Relaxed structures from a DFT study of gaseous Sc(SH)3; name: tris(sulfanyl)scandium

They can include metastable forms and fragments. An ion may have rearranged or come apart. Learned potentials proposed many of the starting structures.

The neutral form of Sc(SH)3 (3 H, 3 S and 1 Sc atoms, singlet), relaxed in ωB97X-D3(BJ):
7
pbc="F F F"
Sc 0 0 0.001
S -0.596 0.123 -2.291
H 0.686 -0.134 -2.609
S -1.641 0.368 1.672
H -2.552 0.546 0.698
S 2.234 -0.496 0.618
H 1.869 -0.406 1.91

The cation of Sc(SH)3 (3 H, 3 S and 1 Sc atoms, charge +1, doublet), relaxed in ωB97X-D3(BJ):
7
pbc="F F F"
Sc 0.573 0.921 0.308
S -0.648 0.722 -1.778
H -0.107 -0.491 -2
S -1.504 -0.238 0.749
H -2.311 0.837 0.737
S 2.262 -0.631 0.422
H 1.734 -1.119 1.562

The anion of Sc(SH)3 (3 H, 3 S and 1 Sc atoms, charge -1, doublet), relaxed in ωB97X-D3(BJ):
7
pbc="F F F"
Sc 0.14 -0.25 -0.077
S -0.472 -0.432 -2.469
H 0.011 0.83 -2.502
S -1.511 0.665 1.559
H -2.429 0.695 0.58
S 2.34 -0.973 0.854
H 1.921 -0.535 2.054
